Relaxed point defects in AlSiSnLiN4 (I-4)

Each is one defect in a periodic cell, named by the atoms that it adds and removes. Nearby atoms may have rearranged, and its site needn't be the most stable one. Unless it was free, the lattice is the bulk crystal's, which may come from another functional.

Si in place of one Al atom (Al19Li20N80Si21Sn20, charge +1), relaxed in r2SCAN:
160
Lattice="9.2245 4.6123 -8.3948 -4.6123 9.2245 -8.3948 9.2245 4.6123 8.3948" pbc="T T T"
N 3.511 12.479 -13.683
Al 2.296 11.534 -12.581
Al 6.921 11.543 -12.591
N 3.24 10.313 -11.5
N 7.848 10.316 -11.5
N 5.99 12.751 -11.485
N 7.853 14.92 -11.489
Si 2.308 9.226 -10.496
Si 6.919 9.233 -10.497
Li 4.613 11.529 -10.484
Li 9.227 11.533 -10.491
Si 6.923 13.837 -10.484
N 3.393 8.295 -9.493
N 8.004 8.295 -9.487
N 1.219 10.154 -9.495
N 5.839 10.154 -9.487
N 3.388 12.908 -9.489
N 8.008 12.908 -9.485
N 10.454 14.777 -9.487
Si 9.223 4.612 -8.394
Sn 6.919 6.926 -8.402
Al 0.004 9.225 -8.397
Al 4.614 9.224 -8.397
Al 9.224 9.231 -8.389
Sn 2.306 11.528 -8.396
Sn 6.921 11.532 -8.39
Sn 11.53 11.531 -8.385
Al 9.225 13.84 -8.389
Sn 11.524 16.146 -8.384
N 8.367 5.775 -7.367
N -3.758 8.061 -7.368
N 3.681 5.835 -7.304
N 0.928 8.004 -7.304
N 5.551 7.995 -7.3
N 10.154 7.99 -7.303
N -0.931 10.444 -7.298
N 3.681 10.44 -7.301
N 8.295 10.446 -7.291
N 5.541 12.615 -7.298
N 10.154 12.62 -7.293
N 8.295 15.065 -7.3
N 12.904 15.072 -7.302
Li 6.915 4.604 -6.297
Si -0.002 6.927 -6.297
Si 4.611 6.912 -6.297
Si 9.256 6.895 -6.296
Li -2.298 9.236 -6.292
Li 2.307 9.221 -6.296
Li 6.919 9.22 -6.297
Li 11.534 9.223 -6.285
Si 0.007 11.529 -6.289
Si 4.611 11.525 -6.302
Si 9.223 11.535 -6.29
Li 6.919 13.84 -6.302
Li 11.524 13.839 -6.285
Si 13.802 16.167 -6.296
N 1.079 5.994 -5.294
N 5.701 5.98 -5.302
N 10.322 5.972 -5.289
N 3.531 7.844 -5.293
N 8.136 7.807 -5.326
N 12.762 7.846 -5.281
N -1.092 7.859 -5.302
N 1.089 10.601 -5.286
N 5.694 10.596 -5.297
N 10.304 10.598 -5.29
N 3.525 12.458 -5.3
N 8.136 12.467 -5.286
N 12.754 12.465 -5.29
N 10.296 15.217 -5.281
N 14.922 15.256 -5.325
Sn -0.002 4.615 -4.198
Sn 4.61 4.612 -4.194
Sn 9.223 4.613 -4.168
Al 2.305 6.919 -4.196
Al 6.913 6.909 -4.197
Al 11.538 6.916 -4.186
Sn 0.001 9.226 -4.192
Sn 4.612 9.223 -4.198
Sn 9.218 9.21 -4.212
Sn 13.851 9.22 -4.18
Al 2.316 11.528 -4.194
Al 6.914 11.523 -4.205
Al 11.529 11.532 -4.195
Sn 9.208 13.844 -4.18
Sn 13.841 13.853 -4.212
N 1.365 3.522 -3.09
N 5.981 3.53 -3.094
N 3.23 5.692 -3.098
N 7.843 5.699 -3.091
N 1.38 8.145 -3.098
N 5.986 8.134 -3.105
N 10.594 8.138 -3.105
N 15.253 8.138 -3.066
N 3.245 10.316 -3.089
N 7.844 10.298 -3.11
N 12.463 10.307 -3.101
N 5.969 12.739 -3.103
N 10.595 12.756 -3.101
N 15.215 12.764 -3.11
N 7.805 14.924 -3.066
Li -0.011 2.315 -2.099
Li 4.606 2.305 -2.094
Si 2.297 4.612 -2.094
Si 6.91 4.613 -2.09
Li 4.607 6.917 -2.096
Li 9.221 6.922 -2.09
Li 13.84 6.921 -2.094
Si 2.312 9.226 -2.094
Si 6.915 9.217 -2.102
Si 11.525 9.225 -2.101
Si 16.165 9.258 -2.096
Li 4.621 11.526 -2.098
Li 9.221 11.526 -2.106
Li 13.837 11.536 -2.106
Si 6.893 13.805 -2.095
N 3.38 3.673 -1.092
N 1.22 5.543 -1.088
N 5.826 5.543 -1.09
N 10.446 5.543 -1.094
N 3.39 8.295 -1.088
N 7.995 8.297 -1.091
N 12.615 8.297 -1.101
N 5.83 10.155 -1.093
N 10.441 10.156 -1.098
N 15.071 10.156 -1.089
N 7.988 12.907 -1.089
N 1.162 0.857 -1.023
N 3.447 12.981 -1.025
Sn 2.312 2.304 0.011
Al 4.61 4.611 0.006
Al 9.223 4.613 0.002
Sn 6.913 6.918 0.006
Sn 11.529 6.923 -0.002
Al 4.61 9.22 0.006
Al 9.22 9.227 -0.002
Al 13.83 9.226 -0.002
Sn 6.914 11.525 -0.008
Sn 11.53 11.532 -0.006
N 5.54 3.385 1.095
N 3.68 5.831 1.103
N 8.293 5.835 1.098
N 5.539 8.005 1.104
N 10.153 8.01 1.093
N 14.766 8.006 1.096
N 8.283 10.456 1.095
Li 6.915 4.611 2.093
Si 4.611 6.915 2.105
Si 9.223 6.925 2.093
Si 13.828 6.921 2.105
Li 6.915 9.23 2.098
Li 11.527 9.229 2.098
N 5.698 5.984 3.108
N 10.31 5.993 3.095
N 8.141 7.855 3.097
N 12.745 7.85 3.108
Sn 9.224 4.613 4.172
Al 6.92 6.927 4.19
Al 11.519 6.923 4.2
N 7.865 5.711 5.291

Sn in place of one Al atom (Al19Li20N80Si20Sn21, charge +1), relaxed in r2SCAN:
160
Lattice="9.2245 4.6123 -8.3948 -4.6123 9.2245 -8.3948 9.2245 4.6123 8.3948" pbc="T T T"
N 3.537 12.462 -13.705
Al 2.309 11.532 -12.598
Al 6.922 11.523 -12.589
N 3.233 10.311 -11.498
N 7.854 10.305 -11.497
N 5.985 12.748 -11.504
N 7.841 14.915 -11.508
Si 2.301 9.229 -10.495
Si 6.919 9.229 -10.5
Li 4.61 11.531 -10.497
Li 9.222 11.525 -10.492
Si 6.915 13.833 -10.499
N 3.387 8.297 -9.495
N 8.004 8.295 -9.495
N 1.22 10.16 -9.491
N 5.831 10.151 -9.496
N 3.392 12.91 -9.497
N 7.993 12.898 -9.496
N 10.422 14.743 -9.504
Sn 6.857 6.971 -8.42
Al 0.008 9.229 -8.395
Al 4.595 9.241 -8.398
Al 9.22 9.232 -8.4
Sn 2.305 11.54 -8.399
Sn 6.909 11.528 -8.395
Sn 11.53 11.53 -8.393
Al 9.207 13.819 -8.396
Sn 11.477 16.081 -8.373
N 3.684 5.835 -7.305
N 0.927 8 -7.305
N 5.519 8.026 -7.29
N 10.145 8 -7.307
N -0.929 10.444 -7.299
N 8.288 10.444 -7.303
N 3.673 10.455 -7.298
N 5.539 12.616 -7.297
N 10.151 12.612 -7.299
N 8.298 15.054 -7.299
N 12.916 15.059 -7.305
N 8.183 5.911 -7.217
N -3.572 7.924 -7.217
Li 6.875 4.614 -6.256
Si 0.012 6.913 -6.294
Si 4.599 6.923 -6.293
Si 9.22 6.965 -6.26
Li -2.259 9.223 -6.255
Li 2.301 9.225 -6.302
Li 6.911 9.238 -6.288
Li 11.524 9.235 -6.297
Si 0.004 11.529 -6.294
Si 4.608 11.533 -6.295
Si 9.219 11.525 -6.299
Li 6.918 13.835 -6.297
Li 11.537 13.824 -6.296
Si 13.841 16.095 -6.26
N 1.096 5.983 -5.299
N 5.686 6.003 -5.288
N 10.299 5.986 -5.31
N -1.074 7.834 -5.288
N 12.739 7.844 -5.311
N 3.515 7.853 -5.299
N 8.138 7.881 -5.271
N 1.081 10.594 -5.297
N 5.691 10.607 -5.286
N 10.306 10.602 -5.293
N 3.524 12.463 -5.29
N 8.137 12.457 -5.296
N 12.755 12.458 -5.293
N 10.322 15.216 -5.311
N 14.923 15.179 -5.27
Sn 0.006 4.614 -4.205
Sn 4.61 4.618 -4.194
Sn 9.225 4.612 -4.193
Al 2.306 6.918 -4.2
Al 6.914 6.926 -4.194
Al 11.528 6.917 -4.203
Sn 0.002 9.217 -4.193
Sn 4.606 9.221 -4.206
Sn 9.23 9.244 -4.173
Sn 13.816 9.229 -4.226
Al 2.298 11.526 -4.205
Al 6.916 11.533 -4.196
Al 11.53 11.53 -4.2
Sn 9.246 13.83 -4.226
Sn 13.831 13.816 -4.172
N 1.39 3.538 -3.111
N 5.995 3.533 -3.113
N 3.24 5.708 -3.1
N 7.851 5.7 -3.109
N 1.371 8.127 -3.1
N 5.982 8.142 -3.102
N 10.603 8.136 -3.102
N 15.179 8.137 -3.128
N 3.221 10.298 -3.111
N 7.844 10.321 -3.088
N 12.458 10.306 -3.106
N 15.217 12.738 -3.088
N 5.986 12.761 -3.09
N 10.603 12.753 -3.106
N 7.882 14.923 -3.128
Li 4.626 2.312 -2.112
Li 0 2.352 -2.144
Si 2.311 4.625 -2.105
Si 6.921 4.616 -2.104
Li 4.613 6.923 -2.098
Li 9.225 6.917 -2.102
Li 13.822 6.911 -2.111
Si 2.301 9.211 -2.105
Si 6.916 9.219 -2.105
Si 11.535 9.219 -2.1
Si 16.095 9.22 -2.139
Li 4.609 11.483 -2.143
Li 9.236 11.536 -2.103
Li 13.824 11.524 -2.103
Si 6.965 13.84 -2.14
N 1.3 1.04 -1.182
N 3.312 12.796 -1.181
N 3.414 3.705 -1.109
N 1.223 5.54 -1.094
N 10.444 5.539 -1.102
N 5.843 5.551 -1.101
N 3.388 8.296 -1.094
N 8.005 8.297 -1.1
N 12.616 8.288 -1.096
N 15.059 10.145 -1.093
N 5.832 10.153 -1.099
N 10.449 10.151 -1.1
N 8.001 12.915 -1.093
Sn 2.359 2.366 0.021
Al 4.629 4.629 -0.001
Al 9.224 4.612 -0.002
Sn 6.928 6.919 0
Sn 11.532 6.908 -0.004
Al 4.616 9.216 -0.004
Al 9.242 9.207 -0.003
Al 13.828 9.22 0.001
Sn 6.98 11.477 -0.025
Sn 11.53 11.53 -0.006
N 5.539 3.393 1.096
N 3.685 5.836 1.096
N 8.298 5.831 1.098
N 5.548 8.004 1.092
N 10.163 7.993 1.097
N 14.766 8.004 1.096
N 8.317 10.421 1.105
Li 6.918 4.613 2.097
Si 4.617 6.922 2.096
Si 9.228 6.915 2.1
Si 13.832 6.919 2.1
Li 6.925 9.21 2.108
Li 11.535 9.222 2.093
N 5.699 5.991 3.099
N 10.313 5.985 3.105
N 8.145 7.841 3.109
N 12.755 7.854 3.098
Sn 9.224 4.612 4.189
Al 6.92 6.915 4.199
Al 11.538 6.922 4.19
N 7.849 5.686 5.306
Sn 9.225 4.611 8.393

Al in place of one Sn atom (Al21Li20N80Si20Sn19, charge -1), relaxed in r2SCAN:
160
Lattice="9.2245 4.6123 -8.3948 -4.6123 9.2245 -8.3948 9.2245 4.6123 8.3948" pbc="T T T"
N 3.621 12.538 -13.61
Al 2.36 11.578 -12.608
Al 6.873 11.584 -12.58
N 5.912 12.846 -11.578
N 3.237 10.31 -11.503
N 7.827 10.33 -11.496
N 7.85 14.934 -11.489
Si 2.311 9.227 -10.502
Si 6.911 9.233 -10.496
Li 0.006 11.529 -10.497
Li 9.215 11.534 -10.491
Li 4.615 11.582 -10.545
Si 6.867 13.838 -10.537
N 3.391 8.294 -9.494
N 7.997 8.303 -9.49
N 1.224 10.15 -9.491
N 5.823 10.165 -9.498
N 3.397 12.901 -9.479
N 7.977 12.919 -9.512
N 10.452 14.774 -9.492
Sn 2.307 6.919 -8.397
Sn 6.921 6.917 -8.392
Al -0.001 9.222 -8.394
Al 4.61 9.227 -8.399
Al 9.222 9.213 -8.378
Sn 2.309 11.533 -8.4
Sn 6.915 11.537 -8.407
Al 9.214 13.841 -8.415
Sn 11.539 16.148 -8.386
N 3.682 5.835 -7.299
N 8.288 5.828 -7.313
N -3.675 8.009 -7.315
N 0.932 8.003 -7.3
N 5.538 8.002 -7.303
N 10.145 7.977 -7.281
N -0.938 10.435 -7.295
N 3.683 10.443 -7.295
N 8.289 10.451 -7.301
N 5.544 12.614 -7.292
N 10.147 12.618 -7.312
N 8.304 15.065 -7.303
N 12.918 15.085 -7.28
Si -0.001 6.924 -6.292
Si 4.615 6.915 -6.292
Si 9.224 6.867 -6.256
Li 2.306 9.224 -6.291
Li 6.917 9.22 -6.297
Li 11.529 9.215 -6.303
Si -0.007 11.524 -6.298
Si 4.614 11.526 -6.294
Si 9.221 11.535 -6.301
Li 6.923 13.842 -6.298
Li 11.533 13.847 -6.303
Si 13.838 16.196 -6.257
Li 6.972 4.608 -6.25
Li -2.355 9.229 -6.247
N 1.084 5.991 -5.289
N 5.698 5.991 -5.29
N -1.084 7.849 -5.291
N 3.53 7.848 -5.289
N 12.733 7.828 -5.297
N 8.13 7.851 -5.304
N 1.082 10.599 -5.292
N 5.701 10.599 -5.289
N 10.309 10.602 -5.303
N 3.53 12.459 -5.293
N 8.148 12.471 -5.292
N 12.754 12.461 -5.304
N 10.33 15.235 -5.298
N 14.934 15.212 -5.304
N 10.217 5.913 -5.215
Sn -0.018 4.628 -4.191
Sn 4.627 4.61 -4.188
Al 9.225 4.613 -4.199
Al 2.307 6.919 -4.192
Al 6.966 6.867 -4.185
Al 11.479 6.873 -4.213
Sn -0.012 9.228 -4.188
Sn 4.632 9.21 -4.191
Sn 9.222 9.213 -4.21
Sn 13.823 9.207 -4.207
Al 2.308 11.524 -4.199
Al 6.927 11.533 -4.199
Al 11.531 11.532 -4.207
Sn 9.241 13.856 -4.207
Sn 13.841 13.851 -4.211
N 7.926 5.605 -3.183
N 1.367 3.535 -3.107
N 5.988 3.516 -3.094
N 3.237 5.696 -3.095
N 1.378 8.142 -3.095
N 6.011 8.121 -3.1
N 10.602 8.141 -3.108
N 15.211 8.137 -3.109
N 3.246 10.303 -3.106
N 7.852 10.306 -3.106
N 12.459 10.308 -3.11
N 5.992 12.753 -3.106
N 10.603 12.754 -3.109
N 15.211 12.757 -3.106
N 7.852 14.925 -3.109
Li -0.004 2.31 -2.101
Si 2.303 4.609 -2.098
Si 6.971 4.612 -2.142
Li 4.622 6.917 -2.096
Li 9.223 6.869 -2.149
Li 13.832 6.922 -2.102
Si 2.311 9.229 -2.098
Si 6.927 9.218 -2.1
Si 11.527 9.223 -2.107
Si 16.138 9.224 -2.105
Li 4.618 11.528 -2.101
Li 9.227 11.531 -2.108
Li 13.835 11.531 -2.108
Si 6.924 13.839 -2.105
N 1.224 0.932 -1.107
N 3.387 3.676 -1.097
N 1.22 5.535 -1.087
N 5.861 5.532 -1.117
N 10.44 5.55 -1.085
N 3.394 8.303 -1.086
N 8.015 8.287 -1.103
N 12.614 8.301 -1.096
N 5.841 10.148 -1.095
N 10.447 10.157 -1.099
N 15.056 10.156 -1.103
N 3.39 12.907 -1.107
N 8.007 12.907 -1.103
Sn 2.3 2.302 0.009
Al 4.625 4.609 -0.021
Al 9.226 4.613 0.002
Sn 2.307 6.919 -0.002
Sn 6.923 6.913 -0.012
Sn 11.529 6.917 -0.005
Al 4.617 9.237 0.017
Al 9.228 9.224 -0.004
Al 13.839 9.229 0
Sn 6.917 11.534 0.002
N 5.535 3.385 1.091
N 3.691 5.832 1.083
N 8.295 5.836 1.103
N 5.55 7.999 1.094
N 10.156 8.007 1.099
N 14.777 8.015 1.099
N 8.301 10.449 1.092
Li 6.916 4.608 2.097
Si 4.617 6.915 2.094
Si 9.224 6.925 2.101
Si 13.845 6.927 2.096
Li 6.922 9.231 2.098
Li 11.531 9.227 2.104
N 5.691 5.98 3.103
N 10.309 5.992 3.102
N 8.137 7.852 3.105
N 12.757 7.852 3.102
Sn 9.226 4.613 4.196
Al 6.912 6.919 4.196
Al 11.531 6.927 4.195
N 7.846 5.697 5.289
Al 9.225 4.613 8.39

Al in place of one Si atom (Al21Li20N80Si19Sn20, charge -1), relaxed in r2SCAN:
160
Lattice="9.2245 4.6123 -8.3948 -4.6123 9.2245 -8.3948 9.2245 4.6123 8.3948" pbc="T T T"
N 3.534 12.459 -13.676
Al 2.311 11.534 -12.593
Al 6.914 11.536 -12.587
N 3.235 10.307 -11.496
N 7.845 10.309 -11.501
N 5.993 12.734 -11.467
N 7.873 14.92 -11.453
Si 2.306 9.223 -10.494
Si 6.914 9.223 -10.497
Li 0.002 11.526 -10.5
Li 4.608 11.528 -10.489
Li 9.219 11.54 -10.506
Si 6.925 13.826 -10.481
N 3.389 8.294 -9.491
N 7.999 8.302 -9.505
N 1.223 10.153 -9.491
N 5.828 10.153 -9.494
N 3.387 12.902 -9.482
N 8.009 12.901 -9.476
N 10.451 14.766 -9.485
Sn 2.31 6.918 -8.388
Sn 6.928 6.903 -8.404
Al -0.004 9.229 -8.394
Al 4.616 9.218 -8.394
Al 9.245 9.226 -8.42
Sn 2.302 11.528 -8.389
Sn 6.921 11.522 -8.394
Al 4.613 13.832 -8.392
Al 9.231 13.834 -8.39
Sn 11.537 16.148 -8.398
N 8.234 5.763 -7.358
N 10.215 8.071 -7.359
N 3.686 5.83 -7.296
N -3.691 8.002 -7.311
N 0.929 8.005 -7.299
N 5.541 7.996 -7.311
N 3.683 10.442 -7.299
N 8.303 10.444 -7.311
N -0.93 10.451 -7.311
N 5.542 12.609 -7.298
N 10.158 12.611 -7.293
N 8.296 15.056 -7.298
N 12.903 15.061 -7.293
Li 6.929 4.62 -6.302
Si -0.001 6.921 -6.294
Si 4.622 6.918 -6.297
Al 9.225 6.917 -6.296
Li -2.314 9.234 -6.291
Li 2.306 9.224 -6.296
Li 6.926 9.215 -6.291
Li 11.521 9.214 -6.305
Si 4.612 11.526 -6.294
Si 9.226 11.52 -6.296
Li 6.918 13.833 -6.297
Li 11.53 13.836 -6.297
Si 9.228 16.142 -6.299
Si 13.836 16.152 -6.296
N 1.086 5.989 -5.294
N 5.697 5.995 -5.281
N -1.085 7.848 -5.291
N 12.751 7.839 -5.282
N 3.531 7.851 -5.3
N 1.081 10.597 -5.3
N 5.697 10.599 -5.291
N 10.303 10.6 -5.282
N 3.526 12.458 -5.295
N 8.138 12.456 -5.297
N 12.749 12.459 -5.294
N 10.312 15.213 -5.294
N 14.923 15.216 -5.296
N 10.379 5.927 -5.234
N 8.071 7.908 -5.235
Sn 0 4.614 -4.195
Sn 4.619 4.613 -4.199
Sn 9.24 4.621 -4.188
Al 2.309 6.925 -4.203
Al 6.916 6.938 -4.174
Al 11.532 6.898 -4.173
Sn -0.007 9.23 -4.193
Sn 4.619 9.217 -4.193
Sn 9.209 9.214 -4.188
Sn 13.829 9.222 -4.199
Al 2.303 11.523 -4.203
Al 6.922 11.524 -4.193
Al 11.525 11.526 -4.198
Sn 4.612 13.833 -4.195
Sn 9.226 13.832 -4.204
Sn 13.835 13.839 -4.204
N 1.379 3.528 -3.108
N 5.989 3.522 -3.099
N 3.241 5.703 -3.117
N 7.841 5.692 -3.088
N 1.376 8.144 -3.107
N 5.964 8.14 -3.059
N 10.608 8.143 -3.088
N 15.207 8.132 -3.117
N 3.235 10.303 -3.108
N 7.843 10.325 -3.073
N 12.459 10.313 -3.099
N 5.992 12.75 -3.106
N 10.601 12.752 -3.101
N 15.208 12.755 -3.11
N 7.853 14.917 -3.11
Li -0.001 2.305 -2.097
Si 2.316 4.618 -2.112
Si 6.919 4.608 -2.096
Li 4.602 6.913 -2.087
Li 9.224 6.917 -2.102
Li 13.847 6.923 -2.086
Si 2.306 9.224 -2.099
Si 6.911 9.234 -2.086
Si 11.529 9.227 -2.096
Si 16.132 9.217 -2.112
Li 4.617 11.519 -2.112
Li 9.228 11.532 -2.094
Li 13.834 11.534 -2.105
Si 6.922 13.836 -2.102
N 1.225 0.922 -1.11
N 3.408 3.686 -1.125
N 5.833 5.538 -1.092
N 10.448 5.538 -1.09
N 1.222 5.567 -1.14
N 3.385 8.294 -1.091
N 8.001 8.297 -1.089
N 12.615 8.297 -1.091
N 15.041 10.149 -1.125
N 5.827 10.159 -1.082
N 10.449 10.158 -1.087
N 3.389 12.881 -1.14
N 8.007 12.907 -1.099
Sn 2.297 2.32 -0.009
Al 4.606 4.608 -0.005
Sn 2.3 6.911 -0.004
Sn 6.916 6.917 -0.003
Sn 11.533 6.918 -0.002
Al 4.606 9.226 0.005
Al 9.224 9.228 0.002
Al 13.842 9.228 -0.005
Sn 6.916 11.537 0.002
N 5.538 3.392 1.098
N 3.681 5.833 1.093
N 8.294 5.833 1.096
N 5.54 8.003 1.097
N 10.154 8.002 1.096
N 14.767 8.002 1.093
N 8.295 10.45 1.098
Si 4.602 2.305 2.097
Li 6.915 4.611 2.099
Si 4.608 6.917 2.096
Si 9.224 6.918 2.099
Li 6.918 9.226 2.097
Li 11.533 9.223 2.1
N 5.692 5.988 3.099
N 10.309 5.987 3.101
N 8.14 7.848 3.101
N 12.757 7.847 3.1
Al 6.914 6.918 4.195
Al 11.534 6.918 4.195
N 7.844 5.694 5.286
Al 9.204 4.609 8.37
